Relaxed crystal structures

NaPd3B (Pm-3m), relaxed in r2SCAN:
{"group": "Pm-3m", "cell": {"a": 4.183}, "sites": [["Na", "1a", 0, 0, 0], ["B", "1b", 0.5, 0.5, 0.5], ["Pd", "3c", 0, 0.5, 0.5]]}

Pd4AuB (C2/m), relaxed in r2SCAN:
{"group": "C2/m", "cell": {"a": 9.398, "b": 3.064, "c": 6.949, "beta": 121.03}, "sites": [["B", "2a", 0, 0, 0], ["Au", "2c", 0, 0, 0.5], ["Pd", "4i", 0.5982, 0, 0.8954], ["Pd", "4i", 0.2092, 0, 0.3106]]}

Pd4AuB (C2/m), relaxed in r2SCAN:
{"group": "C2/m", "cell": {"a": 10.76, "b": 2.964, "c": 10.752, "beta": 90.85}, "sites": [["B", "2a", 0, 0, 0], ["B", "2c", 0, 0, 0.5], ["Pd", "4i", 0.637, 0, 0.9748], ["Pd", "4i", 0.0402, 0, 0.1842], ["Pd", "4i", 0.4348, 0, 0.3762], ["Pd", "4i", 0.8299, 0, 0.5786], ["Au", "4i", 0.2363, 0, 0.7774]]}
